Relaxed structures: Al2SiO

In Al2SiO, every Al atom was replaced by Sc, Ga or In. Each began in the structure of Al2SiO, and the atoms and the lattice relaxed within its symmetry.

Al2SiO (I-42d), unstable to distortion according to a learned potential, relaxed in r2SCAN (VASP):
{"group": "I-42d", "cell": {"a": 4.874, "c": 10.391}, "sites": [["Al", "8d", 0.1654, 0.75, 0.625], ["O", "4b", 0, 0, 0.5], ["Si", "4a", 0, 0, 0]]}

Al2SiO (I-42d), unstable to distortion according to a learned potential, relaxed in PBEsol (Quantum ESPRESSO):
{"group": "I-42d", "cell": {"a": 4.886, "c": 10.35}, "sites": [["Al", "8d", 0.164, 0.75, 0.625], ["O", "4b", 0, 0, 0.5], ["Si", "4a", 0, 0, 0]]}

Al2SiO (I-42d), unstable to distortion according to a learned potential, relaxed in BEEF-vdW (VASP):
{"group": "I-42d", "cell": {"a": 4.935, "c": 10.442}, "sites": [["Al", "8d", 0.1707, 0.75, 0.625], ["O", "4b", 0, 0, 0.5], ["Si", "4a", 0, 0, 0]]}

Ga2SiO (I-42d), relaxed in PBEsol (Quantum ESPRESSO):
{"group": "I-42d", "cell": {"a": 5.026, "c": 10.429}, "sites": [["Ga", "8d", 0.1965, 0.75, 0.625], ["O", "4b", 0, 0, 0.5], ["Si", "4a", 0, 0, 0]]}

Ga2SiO (I-42d), relaxed in BEEF-vdW (VASP):
{"group": "I-42d", "cell": {"a": 5.136, "c": 10.649}, "sites": [["Ga", "8d", 0.2037, 0.75, 0.625], ["O", "4b", 0, 0, 0.5], ["Si", "4a", 0, 0, 0]]}

In2SiO (I-42d), relaxed in r2SCAN (VASP):
{"group": "I-42d", "cell": {"a": 5.444, "c": 11.493}, "sites": [["In", "8d", 0.2014, 0.75, 0.625], ["O", "4b", 0, 0, 0.5], ["Si", "4a", 0, 0, 0]]}

In2SiO (I-42d), relaxed in PBEsol (Quantum ESPRESSO):
{"group": "I-42d", "cell": {"a": 5.428, "c": 11.375}, "sites": [["In", "8d", 0.1982, 0.75, 0.625], ["O", "4b", 0, 0, 0.5], ["Si", "4a", 0, 0, 0]]}

In2SiO (I-42d), relaxed in BEEF-vdW (VASP):
{"group": "I-42d", "cell": {"a": 5.56, "c": 11.637}, "sites": [["In", "8d", 0.2042, 0.75, 0.625], ["O", "4b", 0, 0, 0.5], ["Si", "4a", 0, 0, 0]]}

Ga2SiO (I-42d), held on the lattice of Al2SiO, relaxed in r2SCAN (VASP):
{"group": "I-42d", "cell": {"a": 4.874, "c": 10.391}, "sites": [["Ga", "8d", 0.1954, 0.75, 0.625], ["O", "4b", 0, 0, 0.5], ["Si", "4a", 0, 0, 0]]}

Ga2SiO (I-42d), held on the lattice of Al2SiO, relaxed in PBEsol (Quantum ESPRESSO):
{"group": "I-42d", "cell": {"a": 4.886, "c": 10.351}, "sites": [["Ga", "8d", 0.1931, 0.75, 0.625], ["O", "4b", 0, 0, 0.5], ["Si", "4a", 0, 0, 0]]}

Ga2SiO (I-42d), held on the lattice of Al2SiO, relaxed in BEEF-vdW (VASP):
{"group": "I-42d", "cell": {"a": 4.934, "c": 10.444}, "sites": [["Ga", "8d", 0.1986, 0.75, 0.625], ["O", "4b", 0, 0, 0.5], ["Si", "4a", 0, 0, 0]]}
